Relaxed structures from a DFT study of the C49 ZrSi2(001) / 4 atomic planes of hcp Ru(0001) / C49 ZrSi2(001) junction

They can include metastable forms and reference structures, such as a clean host or a free molecule. Learned potentials proposed many of the starting structures, and made any amorphous part.

One of the parted halves (56 Si and 28 Zr atoms), relaxed in r2SCAN with the first 36 atoms held:
84
Lattice="7.3019 0 0 -0.1704 14.9265 0 0 0 47" pbc="T T F"
Si 2.636 2.333 35.595
Si 6.287 2.333 35.595
Zr 0.789 4.48 35.595
Zr 4.44 4.48 35.595
Si 2.584 6.829 35.595
Si 6.235 6.829 35.595
Si 0.725 9.796 35.595
Si 4.376 9.796 35.595
Zr 2.529 11.943 35.595
Zr 6.18 11.943 35.595
Si 0.673 14.292 35.595
Si 4.324 14.292 35.595
Zr 2.662 0.185 37.432
Zr 6.313 0.185 37.432
Si 0.816 2.333 37.432
Si 4.467 2.333 37.432
Si 2.608 5.3 37.432
Si 6.259 5.3 37.432
Zr 0.752 7.649 37.432
Zr 4.402 7.649 37.432
Si 2.556 9.796 37.432
Si 6.207 9.796 37.432
Si 0.697 12.763 37.432
Si 4.348 12.763 37.432
Si 2.636 2.333 39.268
Si 6.287 2.333 39.268
Zr 0.789 4.48 39.268
Zr 4.44 4.48 39.268
Si 2.584 6.829 39.268
Si 6.235 6.829 39.268
Si 0.725 9.796 39.268
Si 4.376 9.796 39.268
Zr 2.529 11.943 39.268
Zr 6.18 11.943 39.268
Si 0.673 14.292 39.268
Si 4.324 14.292 39.268
Si 2.599 6.583 28.1
Si 6.25 6.584 28.1
Si 0.689 14.047 28.101
Si 4.339 14.047 28.101
Si 2.63 2.396 28.346
Si 6.281 2.396 28.346
Zr 0.788 4.51 28.303
Zr 4.439 4.51 28.303
Si 0.719 9.859 28.346
Si 4.371 9.859 28.346
Zr 2.528 11.973 28.304
Zr 6.179 11.973 28.304
Zr 2.665 0.14 29.995
Zr 6.317 0.14 29.995
Si 0.812 2.334 30.007
Si 4.463 2.334 30.007
Zr 0.755 7.603 29.994
Zr 4.406 7.603 29.994
Si 2.552 9.797 30.007
Si 6.203 9.797 30.007
Si 2.607 5.3 30.071
Si 6.258 5.301 30.071
Si 0.696 12.764 30.072
Si 4.347 12.764 30.072
Si 2.634 2.324 31.907
Si 6.285 2.324 31.907
Zr 0.788 4.49 31.92
Zr 4.439 4.49 31.92
Si 2.586 6.832 31.88
Si 6.237 6.832 31.88
Si 0.723 9.787 31.907
Si 4.374 9.787 31.907
Zr 2.528 11.953 31.92
Zr 6.179 11.953 31.92
Si 0.675 14.295 31.881
Si 4.326 14.296 31.881
Zr 2.663 0.174 33.733
Zr 6.314 0.174 33.733
Si 0.815 2.332 33.743
Si 4.466 2.332 33.742
Si 2.607 5.316 33.749
Si 6.258 5.316 33.749
Zr 0.753 7.637 33.733
Zr 4.403 7.637 33.733
Si 2.556 9.795 33.742
Si 6.207 9.795 33.742
Si 0.697 12.779 33.749
Si 4.348 12.779 33.749
